Relaxed structures from a DFT study of these cases:
- Si in place of one Ni atom 0.7 Å below the Si-terminated NiSi2(111) surface
- Si in place of one Ni atom 3.8 Å below the Si-terminated NiSi2(111) surface

They can include metastable forms, forms that only their symmetry keeps from distorting, and reference structures, such as a clean host or a free molecule. Many lattices were held, and may come from another functional. Learned potentials proposed many of the starting structures, and made any amorphous part.

A slab (15 Ni and 33 Si atoms), relaxed in rev-vdW-DF2 with the first 16 atoms held:
48
Lattice="7.6835 0 0 -3.8417 6.6541 0 0 0 24.5" pbc="T T F"
Si 0 2.218 5.5
Si 3.842 2.218 5.5
Si -1.921 5.545 5.5
Si 1.921 5.545 5.5
Ni 1.921 1.109 6.284
Ni 5.763 1.109 6.284
Ni 0 4.436 6.284
Ni 3.842 4.436 6.284
Si 0 0 7.068
Si 3.842 0 7.068
Si -1.921 3.327 7.068
Si 1.921 3.327 7.068
Si 1.921 1.109 8.637
Si 5.763 1.109 8.637
Si 0 4.436 8.637
Si 3.842 4.436 8.637
Ni 0 0 9.445
Ni 3.842 0 9.417
Ni -1.921 3.327 9.417
Ni 1.921 3.327 9.417
Si 0 2.225 10.235
Si 3.842 2.218 10.2
Si -1.915 5.542 10.235
Si 1.915 5.542 10.235
Si 0 0 11.808
Si -1.914 3.331 11.771
Si 1.913 3.331 11.771
Si 0 6.646 11.771
Ni 3.841 2.218 12.514
Ni -0.001 2.239 12.591
Ni -1.904 5.535 12.591
Ni 1.902 5.535 12.591
Si 1.93 1.115 13.331
Si 5.752 1.115 13.331
Si 3.841 4.424 13.331
Si -0.001 4.436 13.457
Si 3.841 2.218 14.863
Si -0.002 2.183 14.971
Si -1.953 5.563 14.971
Si 1.95 5.563 14.971
Ni 1.939 1.121 15.633
Ni 5.741 1.12 15.633
Ni 3.841 4.413 15.632
Si -0.002 4.437 16.172
Si 7.682 0 16.531
Si 3.84 0.19 16.614
Si 2.083 3.233 16.613
Si 5.597 3.232 16.614

A slab (15 Ni and 33 Si atoms), relaxed in rev-vdW-DF2 with the first 16 atoms held:
48
Lattice="7.6835 0 0 -3.8417 6.6541 0 0 0 24.5" pbc="T T F"
Si 0 2.218 5.5
Si 3.842 2.218 5.5
Si -1.921 5.545 5.5
Si 1.921 5.545 5.5
Ni 1.921 1.109 6.284
Ni 5.763 1.109 6.284
Ni 0 4.436 6.284
Ni 3.842 4.436 6.284
Si 0 0 7.068
Si 3.842 0 7.068
Si -1.921 3.327 7.068
Si 1.921 3.327 7.068
Si 1.921 1.109 8.637
Si 5.763 1.109 8.637
Si 0 4.436 8.637
Si 3.842 4.436 8.637
Ni 0 0 9.428
Ni 3.842 0.003 9.413
Ni 1.923 3.326 9.413
Ni 5.76 3.326 9.413
Si 0 2.225 10.227
Si 3.842 2.218 10.211
Si -1.914 5.541 10.227
Si 1.915 5.541 10.227
Si 0 0 11.802
Si -1.919 3.328 11.785
Si 1.919 3.328 11.785
Si 0 6.652 11.785
Ni 3.842 2.218 12.533
Ni 0 2.231 12.567
Ni -1.909 5.538 12.566
Ni 1.909 5.538 12.567
Si 1.924 1.11 13.348
Si 5.76 1.11 13.348
Si 3.842 4.433 13.348
Si 0 4.436 13.505
Si 3.842 2.217 14.978
Si 0 2.291 14.958
Si -1.858 5.508 14.958
Si 1.857 5.508 14.958
Ni 1.922 1.108 15.657
Ni 5.761 1.109 15.657
Ni 3.841 4.434 15.657
Si -1.809 3.391 16.417
Si 1.809 3.391 16.417
Si 0 6.524 16.418
Si -3.842 6.653 16.39
Si 0 4.436 17.755

A slab (15 Ni and 33 Si atoms), relaxed in rev-vdW-DF2 with the first 16 atoms held:
48
Lattice="7.6835 0 0 -3.8417 6.6541 0 0 0 24.5" pbc="T T F"
Si 0 2.218 5.5
Si 3.842 2.218 5.5
Si -1.921 5.545 5.5
Si 1.921 5.545 5.5
Ni 1.921 1.109 6.284
Ni 5.763 1.109 6.284
Ni 0 4.436 6.284
Ni 3.842 4.436 6.284
Si 0 0 7.068
Si 3.842 0 7.068
Si -1.921 3.327 7.068
Si 1.921 3.327 7.068
Si 1.921 1.109 8.637
Si 5.763 1.109 8.637
Si 0 4.436 8.637
Si 3.842 4.436 8.637
Ni 3.85 0.005 9.437
Ni 7.674 0.005 9.437
Ni 1.921 3.327 9.435
Ni 5.763 3.316 9.436
Si -1.921 5.544 10.19
Si 0.01 2.224 10.261
Si 3.832 2.224 10.261
Si 1.921 5.534 10.261
Si 3.909 0.04 11.788
Si 7.618 0.04 11.787
Si 1.922 3.328 11.79
Si 5.764 3.252 11.787
Ni 0.007 2.223 12.643
Ni 3.838 2.223 12.643
Ni 1.922 5.54 12.642
Si -1.919 5.547 12.687
Si 5.764 1.111 13.451
Si 1.923 1.215 13.507
Si 0.091 4.386 13.506
Si 3.754 4.386 13.505
Si -0.002 2.218 15.063
Si 3.849 2.218 15.063
Si 1.924 5.554 15.063
Si -1.917 5.549 15.19
Ni 1.924 1.125 15.816
Ni 5.766 1.112 15.762
Ni 0.014 4.433 15.815
Ni 3.835 4.434 15.813
Si 3.862 0.013 16.525
Si 7.67 0.013 16.523
Si 1.925 3.331 16.535
Si 5.766 3.311 16.523
